Relaxed surfaces of Ta2Ca4O9 (P-3c1)

Miller indices refer to the conventional cell with roughly a = 5.6 Å, c = 15.1 Å. A slab's termination, or an adsorbate's site, needn't be the most stable one. Unless it was free, the lattice is the bulk crystal's, which may come from another functional.

A (10-10) slab (24 Ca, 54 O and 12 Ta atoms), relaxed in r2SCAN:
90
Lattice="5.6236 0 0 0 14.7365 0 0 0 28.0071" pbc="T T F"
O 4.034 5.619 7.63
O 1.59 12.987 7.63
O 4.009 1.396 7.746
Ca 5.6 3.109 7.69
Ca 0.102 7.042 7.725
O 1.614 8.764 7.746
Ca 0.024 10.477 7.69
Ca 5.522 14.41 7.725
O 2.159 3.592 7.86
O 3.464 10.96 7.86
O 1.089 1.258 8.832
O 4.535 8.626 8.832
Ta 2.827 2.075 9.074
Ta 2.983 5.081 9.092
Ta 2.797 9.444 9.074
Ta 2.64 12.449 9.092
O 1.288 6.005 9.248
O 4.336 13.373 9.248
O 4.36 3.521 9.373
O 1.264 10.889 9.373
O 2.094 3.601 10.373
O 3.53 10.969 10.373
O 3.929 6.016 10.507
O 1.695 13.384 10.507
O 3.43 1.198 10.688
O 2.194 8.566 10.688
Ca 5.602 0.414 10.807
Ca 0.12 4.549 10.806
Ca 0.022 7.783 10.807
Ca 5.503 11.917 10.806
Ca 2.868 2.846 12.343
Ca 2.756 10.214 12.343
O 0.723 6.08 12.443
Ca 2.864 6.969 12.357
O 4.9 13.448 12.443
Ca 2.76 14.338 12.357
O 1.05 1.312 12.614
O 4.574 8.68 12.614
O 4.939 3.686 12.729
O 0.684 11.054 12.729
O 3.966 1.314 13.792
O 1.658 8.682 13.792
Ta 0.039 2.162 13.996
O 1.531 3.684 14.004
Ta 0.039 5.206 14.011
Ta 5.585 9.53 13.996
O 4.093 11.052 14.004
Ta 5.585 12.574 14.011
O 3.966 6.054 14.215
O 1.658 13.422 14.215
O 4.939 3.682 15.278
O 0.684 11.05 15.278
O 1.05 6.056 15.393
O 4.574 13.424 15.393
Ca 2.864 0.399 15.65
O 0.723 1.288 15.564
Ca 2.76 7.767 15.65
O 4.9 8.657 15.564
Ca 2.868 4.522 15.664
Ca 2.756 11.89 15.664
Ca 0.12 2.819 17.201
Ca 5.602 6.954 17.2
Ca 5.503 10.188 17.201
Ca 0.022 14.322 17.2
O 3.43 6.171 17.32
O 2.194 13.539 17.32
O 3.929 1.353 17.5
O 1.695 8.721 17.5
O 2.094 3.767 17.634
O 3.53 11.135 17.634
O 4.36 3.847 18.634
O 1.264 11.216 18.634
O 1.288 1.363 18.759
O 4.336 8.731 18.759
Ta 2.983 2.288 18.915
Ta 2.827 5.293 18.933
Ta 2.64 9.656 18.915
Ta 2.797 12.661 18.933
O 1.089 6.111 19.175
O 4.535 13.479 19.175
O 2.159 3.776 20.147
O 3.464 11.145 20.147
Ca 0.102 0.326 20.282
Ca 5.6 4.259 20.317
O 4.009 5.973 20.261
Ca 5.522 7.695 20.282
Ca 0.024 11.628 20.317
O 1.614 13.341 20.261
O 4.034 1.749 20.377
O 1.59 9.118 20.377

A (10-10) slab (40 Ca, 90 O and 20 Ta atoms), relaxed in r2SCAN with the first 54 atoms held:
150
Lattice="5.6236 0 0 0 14.7365 0 0 0 37.7474" pbc="T T F"
O 3.919 6.057 14.2
O 1.705 13.425 14.2
O 4.888 3.684 15.278
O 0.736 11.052 15.278
O 1.022 6.057 15.382
O 4.601 13.425 15.382
Ca 2.812 0.36 15.627
O 0.683 1.312 15.578
Ca 2.812 4.496 15.627
Ca 2.812 7.729 15.627
O 4.941 8.68 15.578
Ca 2.812 11.864 15.627
Ca 0 2.872 17.25
O 3.495 6.057 17.299
Ca 0 7.008 17.25
Ca 0 10.24 17.25
O 2.129 13.425 17.299
Ca 0 14.376 17.25
O 3.834 1.312 17.495
O 1.79 8.68 17.495
O 2.076 3.684 17.599
O 3.547 11.052 17.599
O 1.107 1.312 18.678
O 4.517 8.68 18.678
Ta 2.812 2.158 18.874
O 4.283 3.684 18.874
Ta 2.812 5.211 18.874
Ta 2.812 9.526 18.874
O 1.34 11.052 18.874
Ta 2.812 12.579 18.874
O 1.107 6.057 19.07
O 4.517 13.425 19.07
O 2.076 3.684 20.148
O 3.547 11.052 20.148
O 3.834 6.057 20.252
O 1.79 13.425 20.252
O 3.495 1.312 20.448
O 2.129 8.68 20.448
Ca 0 0.36 20.497
Ca 0 4.496 20.497
Ca 0 7.729 20.497
Ca 0 11.864 20.497
Ca 2.812 2.872 22.12
Ca 2.812 7.008 22.12
Ca 2.812 10.24 22.12
Ca 2.812 14.376 22.12
O 0.683 6.057 22.169
O 4.941 13.425 22.169
O 1.022 1.312 22.365
O 4.601 8.68 22.365
O 4.888 3.684 22.47
O 0.736 11.052 22.47
O 3.919 1.312 23.548
O 1.705 8.68 23.548
O 4.009 5.638 7.621
O 1.614 13.006 7.621
O 4.011 1.392 7.745
Ca 5.603 3.098 7.69
Ca 0.095 7.039 7.72
O 1.613 8.76 7.745
Ca 0.02 10.467 7.69
Ca 5.529 14.407 7.72
O 2.157 3.589 7.851
O 3.466 10.958 7.851
O 1.088 1.258 8.828
O 4.535 8.626 8.828
Ta 2.827 2.076 9.069
Ta 2.972 5.083 9.083
Ta 2.797 9.445 9.069
Ta 2.651 12.452 9.083
O 1.273 6 9.247
O 4.35 13.368 9.247
O 4.352 3.527 9.361
O 1.272 10.895 9.361
O 2.081 3.595 10.366
O 3.543 10.963 10.366
O 3.918 6.016 10.498
O 1.706 13.384 10.498
O 3.431 1.199 10.684
O 2.193 8.567 10.684
Ca 5.609 0.411 10.802
Ca 0.104 4.542 10.81
Ca 0.014 7.779 10.802
Ca 5.519 11.91 10.81
Ca 2.837 2.837 12.34
Ca 2.845 6.967 12.343
Ca 2.786 10.205 12.34
Ca 2.778 14.335 12.343
O 0.695 6.082 12.443
O 4.928 13.45 12.443
O 1.023 1.308 12.626
O 4.6 8.676 12.626
O 4.896 3.691 12.73
O 0.728 11.059 12.73
O 3.93 1.311 13.798
O 1.693 8.679 13.798
Ta 0.004 2.162 14.004
O 1.482 3.687 13.984
Ta 0 5.212 14.008
Ta 5.619 9.531 14.004
O 4.141 11.055 13.984
Ta 0 12.58 14.008
Ta 0 2.156 23.739
Ta 0.004 5.206 23.743
Ta 0 9.524 23.739
Ta 5.619 12.574 23.743
O 1.482 3.681 23.764
O 4.141 11.049 23.764
O 3.93 6.058 23.949
O 1.693 13.426 23.949
O 4.896 3.678 25.017
O 0.728 11.046 25.017
O 1.023 6.06 25.121
O 4.6 13.428 25.121
O 0.695 1.286 25.304
O 4.928 8.655 25.304
Ca 2.845 0.401 25.404
Ca 2.837 4.531 25.408
Ca 2.778 7.769 25.404
Ca 2.786 11.899 25.408
Ca 0.104 2.826 26.937
Ca 5.609 6.957 26.946
Ca 5.519 10.195 26.937
Ca 0.014 14.325 26.946
O 3.431 6.17 27.063
O 2.193 13.538 27.063
O 3.918 1.352 27.25
O 1.706 8.721 27.25
O 2.081 3.773 27.381
O 3.543 11.142 27.381
O 4.352 3.842 28.386
O 1.272 11.21 28.386
O 1.273 1.368 28.501
O 4.35 8.736 28.501
Ta 2.972 2.285 28.665
Ta 2.827 5.292 28.678
Ta 2.651 9.653 28.665
Ta 2.797 12.66 28.678
O 1.088 6.11 28.92
O 4.535 13.479 28.92
O 2.157 3.779 29.897
O 3.466 11.147 29.897
Ca 0.095 0.329 30.027
O 4.011 5.977 30.002
Ca 5.529 7.698 30.027
O 1.613 13.345 30.002
O 4.009 1.73 30.127
Ca 5.603 4.27 30.058
O 1.614 9.099 30.127
Ca 0.02 11.638 30.058
